Relaxed structures: P63/mmc TaS2(0001) on I4/mmm Mn2Au(001)

6 cells of TaS2(0001) on 5 of Mn2Au(001), with [11-20] along [010]; the film is strained by −0.5% and −4.2% in the plane and +2.1% along its normal. The learned potential PET-MAD placed the film on the substrate, for up to three pairs of terminations. DFT then relaxed up to 6 Å on each side of the interface, with the rest of the substrate held and the rest of the film rigid, and the same atoms of each slab alone.

The interface (15 Au, 30 Mn, 24 S and 12 Ta atoms), relaxed in r2SCAN+rVV10:
81
Lattice="3.3062 0 0 0 16.5309 0 0 0 35.84" pbc="T T F"
Au 1.653 1.653 6.732
Au 1.653 4.959 6.732
Au 1.653 8.265 6.732
Au 1.653 11.572 6.732
Au 1.653 14.878 6.732
Mn 0 0 8.158
Mn 0 3.306 8.158
Mn 0 6.612 8.158
Mn 0 9.918 8.158
Mn 0 13.225 8.158
Mn 1.653 1.653 9.533
Mn 1.653 4.959 9.533
Mn 1.653 8.265 9.533
Mn 1.653 11.572 9.533
Mn 1.653 14.878 9.533
Au 0 0 10.959
Au 0 3.306 10.959
Au 0 6.612 10.959
Au 0 9.918 10.959
Au 0 13.225 10.959
Mn 1.653 1.653 12.385
Mn 1.653 4.959 12.385
Mn 1.653 8.265 12.385
Mn 1.653 11.572 12.385
Mn 1.653 14.878 12.385
Mn 0 0.028 13.734
Mn 0 13.206 13.743
Mn 0 3.298 13.751
Mn 0 6.601 13.756
Mn 0 9.926 13.755
Au 1.653 14.895 15.103
Au 1.653 1.671 15.194
Au 1.653 4.919 15.192
Au 1.653 8.285 15.176
Au 1.653 11.55 15.203
Mn 0 6.602 16.534
Mn 0 13.247 16.537
Mn 0 0.009 16.58
Mn 0 3.271 16.661
Mn 0 9.927 16.674
Mn 1.654 14.884 17.784
Mn 1.654 4.991 18.012
Mn 1.653 8.19 17.952
Mn 1.653 11.76 18.096
Mn 1.653 1.535 18.164
S 3.306 6.43 19.503
S 1.653 3.513 19.762
S 0 0.781 19.881
S 1.653 9.247 19.948
S 0 11.845 19.96
S 1.653 14.605 20.035
Ta 3.306 4.53 21.292
Ta 1.653 7.251 21.328
Ta 1.653 1.763 21.482
Ta 0 10.014 21.587
Ta 1.653 12.747 21.604
Ta 3.306 15.548 21.589
S 1.653 3.69 22.919
S 3.306 6.352 22.861
S 0 0.929 23.084
S 1.653 8.993 23.061
S 1.653 14.634 23.144
S 0 11.85 23.164
S 1.653 0.009 26.026
S 0 2.764 26.026
S 1.653 5.52 26.026
S 0 8.275 26.026
S 1.653 11.03 26.026
S 0 13.785 26.026
Ta 1.651 1.86 27.597
Ta 3.304 4.615 27.597
Ta 1.651 7.37 27.597
Ta 3.304 10.126 27.597
Ta 1.651 12.881 27.597
Ta 3.304 15.636 27.597
S 1.652 0.009 29.181
S 3.305 2.765 29.181
S 1.652 5.52 29.181
S 3.305 8.275 29.181
S 1.652 11.03 29.181
S 3.305 13.785 29.181

The strained slab of P63/mmc TaS2(0001) alone (24 S and 12 Ta atoms), relaxed in r2SCAN+rVV10:
36
Lattice="3.3062 0 0 0 16.5309 0 0 0 22.4" pbc="T T F"
S 3.301 0.75 6.557
S 1.649 3.505 6.557
S 3.302 6.259 6.556
S 1.648 9.015 6.556
S 3.301 11.771 6.556
S 1.648 14.526 6.556
Ta 1.65 1.654 8.14
Ta 3.303 4.41 8.141
Ta 1.65 7.164 8.139
Ta 3.303 9.92 8.139
Ta 1.65 12.675 8.14
Ta 3.303 15.43 8.14
S 3.305 0.754 9.713
S 1.652 3.508 9.713
S 3.305 6.264 9.712
S 1.652 9.019 9.711
S 3.305 11.774 9.712
S 1.653 14.53 9.713
S 3.305 2.602 12.688
S 1.652 5.357 12.688
S 3.305 8.113 12.688
S 1.652 10.868 12.688
S 3.305 13.623 12.688
S 1.652 16.378 12.688
Ta 1.649 1.698 14.26
Ta 3.303 4.453 14.26
Ta 1.649 7.208 14.26
Ta 3.303 9.963 14.26
Ta 1.649 12.719 14.26
Ta 3.303 15.474 14.26
S 3.304 2.602 15.844
S 1.651 5.358 15.844
S 3.304 8.113 15.844
S 1.651 10.868 15.844
S 3.304 13.623 15.844
S 1.651 16.378 15.844
